Relaxed surfaces of Fe4Rh3Ir9 (Pm-3n)

Miller indices refer to the conventional cell with roughly a = 7.6 Å. A slab's termination, or an adsorbate's site, needn't be the most stable one. Unless it was free, the lattice is the bulk crystal's, which may come from another functional.

A (100) slab (16 Fe, 36 Ir and 12 Rh atoms), relaxed in r2SCAN with the first 32 atoms held:
64
Lattice="7.5791 0 0 0 7.5894 0 0 0 27.6686" pbc="T T F"
Ir 1.899 0 10.977
Ir 5.68 0 10.977
Ir 0 1.9 10.977
Rh 3.79 1.897 10.977
Ir 1.89 3.795 10.977
Ir 5.689 3.795 10.977
Ir 0 5.689 10.977
Rh 3.79 5.692 10.977
Ir 0 0 12.884
Ir 3.79 0 12.883
Fe 1.897 1.895 12.881
Fe 5.682 1.895 12.881
Rh 0 3.795 12.884
Ir 3.79 3.795 12.878
Fe 1.897 5.694 12.881
Fe 5.682 5.694 12.881
Rh 1.893 0 14.784
Rh 5.686 0 14.784
Ir 0 1.899 14.784
Ir 3.79 1.893 14.784
Ir 1.892 3.795 14.784
Ir 5.687 3.795 14.784
Ir 0 5.69 14.784
Ir 3.79 5.696 14.784
Ir 0 0 16.684
Ir 3.79 0 16.685
Fe 1.897 1.895 16.688
Fe 5.682 1.895 16.688
Rh 0 3.795 16.684
Ir 3.79 3.795 16.69
Fe 1.897 5.694 16.688
Fe 5.682 5.694 16.688
Rh 1.89 0 7.193
Rh 5.689 0 7.193
Ir 0 1.947 7.263
Ir 3.79 1.942 7.279
Ir 1.893 3.795 7.268
Ir 5.686 3.795 7.268
Ir 0 5.643 7.263
Ir 3.79 5.647 7.279
Ir 0 0 9.036
Ir 3.79 0 9.029
Fe 1.889 1.885 9.049
Fe 5.69 1.885 9.049
Fe 1.889 5.705 9.049
Fe 5.69 5.705 9.049
Rh 0 3.795 9.108
Ir 3.79 3.795 9.11
Ir 1.899 0 18.59
Ir 5.68 0 18.59
Ir 0 1.912 18.627
Rh 3.79 1.899 18.601
Ir 1.887 3.795 18.632
Ir 5.692 3.795 18.632
Ir 0 5.678 18.627
Rh 3.79 5.69 18.601
Ir 0 0 20.45
Ir 3.79 0 20.447
Fe 1.925 1.861 20.399
Fe 5.654 1.861 20.399
Ir 3.79 3.795 20.444
Fe 1.925 5.729 20.399
Fe 5.654 5.729 20.399
Rh 0 3.795 20.519
